Relaxed point defects in Mg2CdSe3 (Cc)

Each is one defect in a periodic cell, named by the atoms that it adds and removes. Nearby atoms may have rearranged, and its site needn't be the most stable one. Unless it was free, the lattice is the bulk crystal's, which may come from another functional.

Cr in place of one Cd atom (Cd15CrMg32Se48, atomic moments summing to 3.3 μB), relaxed in r2SCAN+rVV10:
96
Lattice="-14.6531 0 -0.0125 -7.3265 12.6908 -0.0062 4.9006 0 -13.8157" pbc="T T T"
Mg -6.114 3.221 -13.803
Cr -9.774 5.27 -13.805
Cd -2.388 5.267 -13.812
Mg -6.127 7.37 -13.806
Mg -2.405 9.509 -13.82
Cd -13.39 11.603 -13.828
Cd -6.065 11.623 -13.82
Se -10.895 7.437 -13.098
Se -7.311 1.099 -13.013
Se 0.021 1.137 -13.013
Se -10.902 3.128 -13.016
Se -3.68 7.437 -13.015
Se -3.688 3.126 -12.935
Se -7.364 5.293 -12.911
Se 0.118 5.291 -12.934
Se -14.64 9.428 -12.946
Se -7.32 9.465 -12.934
Se -3.566 11.621 -12.926
Se -10.891 11.653 -12.933
Cd -7.288 1.073 -10.364
Cd 0.034 1.085 -10.361
Mg -10.927 3.163 -10.426
Mg -3.631 3.16 -10.371
Mg -7.309 5.292 -10.361
Mg 0.031 5.292 -10.375
Cd -10.926 7.415 -10.428
Cd -3.63 7.421 -10.366
Mg -14.618 9.495 -10.38
Mg -7.288 9.506 -10.371
Mg -10.971 11.634 -10.373
Mg -3.645 11.642 -10.366
Se -12.192 5.235 -9.589
Se -4.883 5.235 -9.556
Se -15.871 11.575 -9.568
Se -8.544 11.584 -9.563
Se -4.79 1.054 -9.478
Se 2.541 1.08 -9.485
Se -8.547 3.232 -9.477
Se -1.225 3.246 -9.478
Se -8.451 7.406 -9.475
Se -1.129 7.393 -9.477
Se -12.206 9.556 -9.501
Se -4.886 9.585 -9.48
Mg -12.209 1.077 -6.924
Mg -4.875 1.054 -6.92
Mg -8.526 3.186 -6.916
Mg -1.198 3.193 -6.912
Cd -12.184 5.266 -6.933
Cd -4.861 5.267 -6.91
Mg -15.864 7.394 -6.927
Mg -8.54 7.4 -6.918
Mg -12.193 9.51 -6.923
Mg -4.86 9.533 -6.918
Cd -15.853 11.615 -6.917
Cd -8.526 11.61 -6.912
Se -9.783 1.112 -6.103
Se -2.45 1.113 -6.108
Se -13.449 7.434 -6.08
Se -6.115 7.457 -6.105
Se -13.458 3.129 -6.003
Se -6.123 3.106 -6.026
Se -9.688 5.29 -6.028
Se -2.362 5.291 -6.016
Se -17.111 9.45 -6.04
Se -9.79 9.451 -6.025
Se -13.347 11.63 -6.044
Se -6.021 11.642 -6.038
Cd -9.766 1.095 -3.451
Cd -2.428 1.074 -3.459
Mg -6.098 3.156 -3.464
Mg -9.771 5.293 -3.466
Mg -2.474 5.295 -3.461
Cd -6.096 7.425 -3.455
Mg -17.08 9.509 -3.478
Mg -9.766 9.489 -3.458
Mg -13.429 11.647 -3.483
Mg -6.102 11.63 -3.477
Mg -13.455 3.185 -3.423
Cd -13.458 7.39 -3.415
Se -18.334 11.584 -2.662
Se -11.008 11.578 -2.655
Se 0.073 1.042 -2.574
Se -7.262 1.056 -2.57
Se -3.698 3.23 -2.58
Se -11.037 3.257 -2.557
Se -7.345 5.235 -2.65
Se -10.941 7.386 -2.557
Se -3.6 7.413 -2.577
Se -14.678 9.599 -2.587
Se -7.359 9.585 -2.57
Se -14.755 5.234 -2.52
Mg -14.626 1.014 -0.029
Mg -7.32 1.079 -0.006
Mg -3.593 3.199 -0.019
Mg -18.261 7.39 -0.03
Mg -14.612 9.574 -0.026

Cr in place of one Cd atom (Cd15CrMg32Se48, charge -1, atomic moments summing to 3.8 μB), relaxed in r2SCAN+rVV10:
96
Lattice="-14.6531 0 -0.0125 -7.3265 12.6908 -0.0062 4.9006 0 -13.8157" pbc="T T T"
Mg -9.765 1.081 -13.82
Mg -6.112 3.237 -13.806
Mg 1.301 3.197 -13.81
Cr -9.788 5.234 -13.783
Cd -2.408 5.268 -13.809
Mg -13.364 7.395 -13.817
Mg -6.126 7.354 -13.814
Mg -9.754 9.5 -13.818
Cd -13.399 11.612 -13.817
Cd -6.076 11.614 -13.81
Se -7.32 1.104 -13.022
Se -0.008 1.12 -13.019
Se -7.307 5.293 -12.957
Se -10.96 7.422 -13.042
Se -3.675 7.457 -13.02
Se -10.988 3.104 -12.941
Se -3.681 3.106 -12.938
Se 0.082 5.292 -12.934
Se -14.666 9.446 -12.947
Se -7.331 9.46 -12.942
Se -10.894 11.64 -12.942
Se -3.569 11.627 -12.937
Cd -7.305 1.089 -10.376
Cd 0.035 1.089 -10.371
Mg -10.96 3.164 -10.416
Mg -3.644 3.171 -10.376
Mg -7.337 5.296 -10.432
Mg 0.027 5.294 -10.376
Cd -10.965 7.437 -10.431
Cd -3.647 7.415 -10.372
Mg -14.624 9.501 -10.384
Mg -7.305 9.493 -10.381
Mg -10.979 11.639 -10.384
Mg -3.657 11.65 -10.379
Se -12.211 5.24 -9.558
Se -4.911 5.236 -9.553
Se -15.883 11.581 -9.567
Se -8.55 11.584 -9.565
Se -4.799 1.06 -9.477
Se 2.527 1.063 -9.456
Se -8.562 3.241 -9.472
Se -1.238 3.247 -9.472
Se -8.469 7.402 -9.472
Se -1.143 7.398 -9.474
Se -12.228 9.597 -9.474
Se -4.898 9.59 -9.48
Mg -12.205 1.061 -6.914
Mg -4.875 1.054 -6.916
Mg -8.525 3.194 -6.92
Mg -1.194 3.2 -6.902
Cd -12.192 5.268 -6.923
Cd -4.855 5.269 -6.91
Mg -15.861 7.392 -6.921
Mg -8.539 7.395 -6.924
Mg -12.191 9.534 -6.917
Mg -4.862 9.536 -6.915
Cd -15.854 11.616 -6.915
Cd -8.527 11.612 -6.913
Se -9.776 1.115 -6.099
Se -2.45 1.113 -6.098
Se -13.438 7.461 -6.106
Se -6.115 7.461 -6.099
Se -13.447 3.107 -6.016
Se -6.123 3.104 -6.022
Se -9.69 5.291 -6.019
Se -2.368 5.294 -6.002
Se -17.113 9.451 -6.03
Se -9.784 9.451 -6.024
Se -13.354 11.64 -6.022
Se -6.027 11.637 -6.02
Mg -6.08 3.16 -3.457
Mg -9.77 5.294 -3.456
Mg -17.068 9.497 -3.458
Mg -9.754 9.494 -3.456
Mg -13.429 11.632 -3.458
Mg -6.099 11.643 -3.457
Cd -9.756 1.094 -3.444
Cd -2.416 1.085 -3.437
Mg -13.437 3.202 -3.433
Mg -2.383 5.295 -3.42
Cd -13.443 7.363 -3.433
Cd -6.074 7.422 -3.447
Se -7.339 5.235 -2.65
Se -18.325 11.58 -2.66
Se -10.999 11.581 -2.653
Se -7.25 1.057 -2.573
Se 0.084 1.052 -2.563
Se -11.009 3.239 -2.569
Se -3.687 3.242 -2.569
Se -14.666 5.23 -2.565
Se -10.914 7.404 -2.57
Se -3.591 7.402 -2.563
Se -14.666 9.584 -2.577
Se -7.345 9.585 -2.576
Mg -7.33 1.06 -0.01
Mg -7.314 9.526 -0.009

Cr in place of one Cd atom (Cd15CrMg32Se48, charge +1, atomic moments summing to 2.7 μB), relaxed in r2SCAN+rVV10:
96
Lattice="-14.6531 0 -0.0125 -7.3265 12.6908 -0.0062 4.9006 0 -13.8157" pbc="T T T"
Mg -2.436 1.086 -13.818
Cr -9.847 5.282 -13.763
Mg -2.423 9.505 -13.819
Se -10.865 7.409 -13.098
Se -7.323 1.095 -13.004
Se 0.011 1.142 -13.001
Se -10.87 3.165 -13.031
Se -7.503 5.29 -13.029
Se -3.722 7.432 -13.015
Se -3.73 3.134 -12.939
Se 0.1 5.29 -12.923
Se -14.652 9.424 -12.94
Se -7.332 9.469 -12.931
Se -3.581 11.622 -12.92
Se -10.908 11.653 -12.929
Cd -7.293 1.054 -10.353
Mg -10.941 3.162 -10.384
Mg -3.655 3.155 -10.372
Mg -7.358 5.292 -10.381
Mg -0.006 5.294 -10.359
Cd -10.945 7.404 -10.357
Cd -3.653 7.425 -10.362
Mg -14.638 9.485 -10.374
Mg -7.291 9.523 -10.367
Mg -10.979 11.633 -10.366
Mg -3.655 11.647 -10.357
Cd 0.01 1.092 -10.346
Se -12.219 5.223 -9.582
Se -4.928 5.231 -9.584
Se -15.882 11.564 -9.565
Se -8.556 11.584 -9.559
Se -4.802 1.049 -9.474
Se 2.521 1.085 -9.484
Se -8.555 3.23 -9.493
Se -1.256 3.252 -9.465
Se -8.457 7.411 -9.491
Se -1.159 7.392 -9.461
Se -12.222 9.554 -9.504
Se -4.896 9.593 -9.478
Mg -4.883 1.044 -6.915
Mg -12.215 1.08 -6.917
Mg -8.519 3.189 -6.92
Mg -1.211 3.195 -6.899
Cd -12.187 5.261 -6.914
Cd -4.865 5.266 -6.914
Mg -15.883 7.392 -6.911
Mg -8.533 7.398 -6.918
Mg -12.196 9.511 -6.918
Mg -4.865 9.545 -6.916
Cd -15.861 11.613 -6.914
Cd -8.531 11.611 -6.909
Se -9.785 1.122 -6.114
Se -2.458 1.114 -6.106
Se -13.46 7.431 -6.07
Se -6.107 7.461 -6.107
Se -13.47 3.133 -5.982
Se -6.118 3.103 -6.03
Se -9.691 5.29 -6.039
Se -2.365 5.289 -5.971
Se -17.119 9.45 -6.035
Se -9.791 9.442 -6.034
Se -13.36 11.621 -6.041
Se -6.032 11.65 -6.034
Cd -9.751 1.076 -3.468
Cd -2.442 1.063 -3.468
Mg -6.089 3.156 -3.467
Mg -9.754 5.294 -3.48
Cd -6.093 7.425 -3.461
Mg -17.092 9.516 -3.482
Mg -9.75 9.503 -3.472
Mg -6.107 11.629 -3.477
Mg -13.432 11.657 -3.483
Mg -13.422 3.146 -3.412
Mg -2.457 5.3 -3.412
Cd -13.422 7.451 -3.424
Se -18.34 11.586 -2.659
Se -11.014 11.57 -2.652
Se 0.056 1.043 -2.573
Se -7.26 1.064 -2.563
Se -3.68 3.235 -2.566
Se -11.013 3.252 -2.584
Se -7.335 5.233 -2.65
Se -10.924 7.392 -2.579
Se -3.59 7.414 -2.559
Se -14.69 9.605 -2.585
Se -7.351 9.582 -2.566
Se -14.667 5.247 -2.392
Mg -14.617 0.98 -0.041
Mg -11.031 3.175 -0.037
Mg -3.637 3.202 -0.018
Cd -7.312 5.268 -0.005
Mg -18.304 7.386 -0.026
Mg -11.047 7.412 -0.036
Mg -14.603 9.61 -0.037
Cd -18.301 11.594 -0.018
Cd -10.973 11.634 -0.01

Cr in place of one Cd atom (Cd7CrMg16Se24, charge +2, atomic moments summing to 2 μB), relaxed in HSE06:
48
Lattice="6.1136 -6.3454 -6.9047 6.1136 6.3454 -6.9047 8.5395 -6.3454 6.9172" pbc="T T T"
Mg 14.709 -3.167 -10.352
Mg 11.065 -1.037 -10.409
Se 9.797 -3.1 -9.55
Se 9.887 1.083 -9.554
Se 13.456 -1.106 -9.544
Mg 9.789 -3.211 -6.994
Mg 9.785 1.137 -7
Mg 6.173 -5.307 -6.937
Mg 13.458 -5.258 -6.881
Cr 6.142 -1.052 -6.933
Cd 13.44 -1.071 -6.906
Mg 6.18 3.232 -6.926
Se 8.558 -5.226 -6.079
Se 15.907 -5.21 -6.057
Se 8.39 -1.036 -6.15
Se 12.167 1.101 -6.104
Se 12.151 -3.213 -6.036
Se 8.544 3.115 -6.012
Mg 12.194 -3.169 -3.478
Cd 12.192 1.075 -3.464
Mg 12.173 -7.376 -3.412
Cd 8.585 -5.272 -3.427
Cd 15.931 -5.137 -3.432
Mg 4.957 -3.114 -3.412
Mg 8.504 -1.042 -3.43
Cd 4.933 1.027 -3.344
Se 10.93 -1.102 -2.682
Se 7.333 -3.106 -2.551
Se 3.637 -1.11 -2.602
Se 7.419 1.079 -2.552
Se 10.993 -9.443 -2.546
Se 11.078 -5.267 -2.53
Se 14.586 -3.082 -2.545
Se 14.684 -7.419 -2.381
Mg 10.969 -9.436 -0.01
Mg 10.955 -5.332 0.002
Mg 7.357 -3.174 0.022
Cd 10.981 -1.073 -0.03
Cd 3.734 -1.069 0.065
Se 13.552 -9.329 0.807
Se 13.566 -5.467 0.761
Se 9.814 -7.391 0.944
Se 9.782 -3.241 0.925
Se 6.245 -1.045 0.947
Se 13.488 -1.037 0.858
Mg 9.745 -7.374 3.5
Mg 9.812 -3.243 3.478
Se 8.569 -5.267 4.353

Cr in place of one Cd atom (Cd7CrMg16Se24, charge +1, atomic moments summing to 2.7 μB), relaxed in HSE06:
48
Lattice="6.1136 -6.3454 -6.9047 6.1136 6.3454 -6.9047 8.5395 -6.3454 6.9172" pbc="T T T"
Mg 14.705 -3.167 -10.356
Mg 11.035 -1.039 -10.384
Se 9.779 -3.101 -9.518
Se 13.446 -1.103 -9.543
Se 9.861 1.072 -9.517
Mg 9.755 -3.165 -6.955
Mg 9.75 1.094 -6.959
Mg 6.172 -5.35 -6.942
Mg 13.452 -5.254 -6.887
Cd 13.464 -1.068 -6.896
Mg 6.181 3.278 -6.938
Se 8.571 -5.243 -6.089
Se 8.399 -1.034 -6.127
Se 12.165 1.101 -6.102
Se 15.885 -5.209 -6.04
Se 12.151 -3.206 -6.032
Se 8.559 3.14 -6.019
Mg 4.946 -3.169 -3.47
Mg 12.212 -3.163 -3.47
Mg 8.503 -1.038 -3.469
Cd 12.206 1.078 -3.456
Mg 15.895 -9.546 -3.396
Mg 12.215 -7.377 -3.391
Cd 8.58 -5.266 -3.435
Cd 15.884 -5.219 -3.394
Cd 4.934 1.07 -3.439
Se 10.929 -1.101 -2.672
Se 7.322 -3.102 -2.555
Se 14.616 -3.063 -2.57
Se 3.684 -1.108 -2.645
Se 7.413 1.08 -2.555
Se 10.99 -9.444 -2.544
Se 11.076 -5.261 -2.536
Se 14.666 -7.436 -2.384
Mg 11.03 -9.485 0.008
Mg 11.022 -5.28 0.015
Mg 7.35 -3.171 0.018
Cd 3.756 -1.066 0.022
Cd 10.957 -1.069 -0.016
Cr 14.592 -7.395 0.065
Se 13.567 -5.264 0.742
Se 13.555 -9.519 0.804
Se 9.865 -7.386 0.895
Se 9.76 -3.237 0.939
Se 13.466 -1.037 0.878
Se 6.247 -1.041 0.952
Mg 9.792 -7.381 3.451
Se 8.594 -5.297 4.334

Cr in place of one Cd atom (Cd7CrMg16Se24, atomic moments summing to 3.4 μB), relaxed in HSE06:
48
Lattice="6.1136 -6.3454 -6.9047 6.1136 6.3454 -6.9047 8.5395 -6.3454 6.9172" pbc="T T T"
Mg 11.001 -1.054 -10.353
Se 9.749 -3.111 -9.476
Se 13.428 -1.12 -9.54
Se 9.831 1.052 -9.475
Mg 6.145 -5.336 -6.926
Mg 13.453 -5.274 -6.89
Mg 9.757 -3.136 -6.898
Cr 6.099 -1.074 -6.888
Cd 13.467 -1.085 -6.89
Mg 9.751 1.03 -6.902
Mg 6.155 3.23 -6.924
Se 8.564 -5.254 -6.097
Se 12.188 1.092 -6.088
Se 15.876 -5.221 -6.041
Se 12.175 -3.229 -6.014
Se 8.526 -1.052 -5.989
Se 8.553 3.119 -6.025
Mg 4.925 -3.208 -3.496
Mg 12.225 -3.185 -3.45
Cd 4.916 1.086 -3.492
Mg 8.566 3.152 -3.458
Mg 15.861 -9.523 -3.398
Mg 12.181 -7.395 -3.448
Cd 8.554 -5.272 -3.445
Cd 15.843 -5.295 -3.383
Mg 8.551 -1.054 -3.431
Cd 12.215 1.067 -3.44
Se 3.685 -1.119 -2.674
Se 10.962 -9.462 -2.557
Se 11.049 -5.279 -2.553
Se 14.632 -3.08 -2.569
Se 10.972 -1.118 -2.613
Se 14.563 -7.467 -2.519
Se 7.306 -3.114 -2.548
Se 7.395 1.061 -2.549
Mg 11.054 -9.51 0.008
Mg 11.042 -5.286 0.01
Mg 7.349 -3.179 0.017
Cd 3.716 -1.083 -0.02
Cd 10.973 -1.08 0.036
Se 13.502 -9.575 0.83
Se 13.509 -5.244 0.754
Se 9.866 -7.402 0.876
Se 9.752 -3.256 0.933
Se 6.202 -1.056 0.899
Se 13.485 -1.055 0.907
Mg 9.797 -7.398 3.433
Se 8.606 -5.316 4.337

Cr in place of one Cd atom (Cd7CrMg16Se24, charge -1, atomic moments summing to 3.9 μB), relaxed in HSE06:
48
Lattice="6.1136 -6.3454 -6.9047 6.1136 6.3454 -6.9047 8.5395 -6.3454 6.9172" pbc="T T T"
Mg 10.996 -1.044 -10.363
Se 9.759 -3.097 -9.462
Se 13.431 -1.119 -9.543
Se 9.847 1.062 -9.463
Mg 13.45 -5.296 -6.905
Mg 9.763 -3.112 -6.889
Cr 6.085 -1.105 -6.869
Cd 13.451 -1.085 -6.888
Mg 9.756 1.008 -6.896
Mg 6.114 3.16 -6.9
Se 8.55 -5.237 -6.094
Se 15.868 -5.222 -6.082
Se 12.202 1.11 -6.087
Se 12.189 -3.247 -6.012
Se 8.583 -1.053 -6.023
Se 8.537 3.102 -6.022
Mg 4.909 -3.195 -3.497
Mg 8.548 -1.051 -3.5
Cd 4.894 1.099 -3.501
Mg 8.571 3.144 -3.459
Mg 15.878 -9.503 -3.423
Mg 12.273 -7.396 -3.425
Cd 8.56 -5.264 -3.445
Cd 15.866 -5.318 -3.417
Mg 12.239 -3.193 -3.442
Cd 12.226 1.073 -3.432
Se 10.972 -9.445 -2.564
Se 14.648 -7.466 -2.577
Se 11.059 -5.294 -2.556
Se 7.308 -3.102 -2.555
Se 14.645 -3.1 -2.561
Se 3.673 -1.11 -2.642
Se 10.974 -1.12 -2.627
Se 7.392 1.052 -2.558
Mg 14.648 -11.619 0.015
Mg 11.055 -9.5 0.013
Mg 11.046 -5.292 0.02
Mg 7.348 -3.157 0.008
Cd 3.679 -1.084 0.003
Cd 10.992 -1.078 0.03
Se 13.441 -5.253 0.808
Se 13.418 -9.599 0.894
Se 9.838 -7.4 0.886
Se 9.746 -3.252 0.903
Se 6.176 -1.055 0.901
Se 13.502 -1.059 0.895
Mg 9.79 -7.401 3.451
Se 8.617 -5.301 4.346

Cr in place of one Cd atom (Cd7CrMg16Se24, charge +4, atomic moments summing to 3.3 μB), relaxed in HSE06:
48
Lattice="6.1136 -6.3454 -6.9047 6.1136 6.3454 -6.9047 8.5395 -6.3454 6.9172" pbc="T T T"
Mg 11.012 -1.067 -10.389
Se 13.447 -1.104 -9.56
Se 9.786 -3.138 -9.53
Se 9.892 1.072 -9.534
Mg 9.76 -3.201 -6.978
Mg 9.703 1.107 -6.972
Mg 13.457 -5.281 -6.871
Cd 13.454 -1.088 -6.865
Mg 6.152 3.184 -6.909
Se 8.535 -5.265 -6.082
Se 15.93 -5.229 -6.058
Se 8.366 -1.061 -6.139
Se 12.136 1.07 -6.128
Se 12.146 -3.219 -6.042
Se 8.521 3.124 -6
Mg 12.203 -3.192 -3.471
Mg 12.183 -7.393 -3.411
Cd 8.598 -5.27 -3.419
Cd 15.923 -5.165 -3.416
Mg 4.949 -3.135 -3.435
Mg 8.472 -1.043 -3.447
Cd 12.2 1.076 -3.432
Mg 8.595 3.14 -3.431
Cd 4.933 1.014 -3.342
Se 10.925 -1.111 -2.69
Se 10.991 -9.46 -2.566
Se 7.332 -3.127 -2.551
Se 3.631 -1.126 -2.602
Se 11.069 -5.283 -2.536
Se 14.592 -3.111 -2.534
Se 7.416 1.065 -2.536
Se 14.678 -7.426 -2.375
Mg 14.673 -11.652 -0.032
Mg 10.995 -9.466 -0.02
Cr 14.661 -7.413 -0.014
Mg 10.975 -5.337 0.009
Mg 7.361 -3.171 0.032
Cd 11 -1.09 -0.002
Cd 3.734 -1.104 0.069
Se 13.55 -9.353 0.805
Se 13.554 -5.488 0.782
Se 9.825 -7.412 0.919
Se 9.781 -3.256 0.914
Se 6.231 -1.055 0.945
Se 13.499 -1.056 0.866
Mg 9.728 -7.405 3.495
Mg 9.807 -3.227 3.479
Se 8.575 -5.288 4.325

Cr in place of one Cd atom (Cd7CrMg16Se24, charge -2, atomic moments summing to 3.4 μB), relaxed in HSE06:
48
Lattice="6.1136 -6.3454 -6.9047 6.1136 6.3454 -6.9047 8.5395 -6.3454 6.9172" pbc="T T T"
Mg 10.999 -1.039 -10.369
Se 13.429 -1.12 -9.56
Se 9.762 -3.092 -9.473
Se 9.852 1.066 -9.471
Mg 6.114 -5.282 -6.901
Mg 13.444 -5.3 -6.903
Mg 9.762 -3.115 -6.901
Cd 13.453 -1.092 -6.899
Mg 9.765 1.018 -6.907
Mg 6.113 3.163 -6.9
Cr 6.09 -1.121 -6.832
Se 8.553 -5.232 -6.106
Se 15.861 -5.222 -6.085
Se 12.201 1.118 -6.105
Se 12.179 -3.26 -6.011
Se 8.591 -1.047 -6.037
Se 8.534 3.092 -6.021
Cd 8.566 -5.254 -3.451
Mg 4.91 -3.189 -3.501
Mg 8.553 -1.048 -3.511
Cd 4.902 1.097 -3.509
Mg 8.566 3.145 -3.458
Mg 15.875 -9.503 -3.415
Mg 12.279 -7.392 -3.4
Cd 15.864 -5.321 -3.421
Mg 12.234 -3.199 -3.442
Cd 12.225 1.083 -3.445
Se 10.963 -9.434 -2.556
Se 7.305 -3.084 -2.558
Se 14.64 -3.098 -2.558
Se 3.675 -1.111 -2.648
Se 10.973 -1.123 -2.643
Se 7.401 1.049 -2.556
Se 14.653 -7.471 -2.549
Se 11.066 -5.293 -2.536
Mg 11.04 -9.497 0.018
Mg 11.038 -5.297 0.036
Mg 7.342 -3.149 0.003
Cd 3.684 -1.088 0.002
Cd 10.987 -1.084 0.015
Se 13.443 -5.254 0.795
Se 13.409 -9.614 0.89
Se 9.843 -7.401 0.906
Se 9.736 -3.259 0.914
Se 6.185 -1.054 0.925
Se 13.501 -1.061 0.893
Mg 9.789 -7.399 3.467
Se 8.62 -5.299 4.353
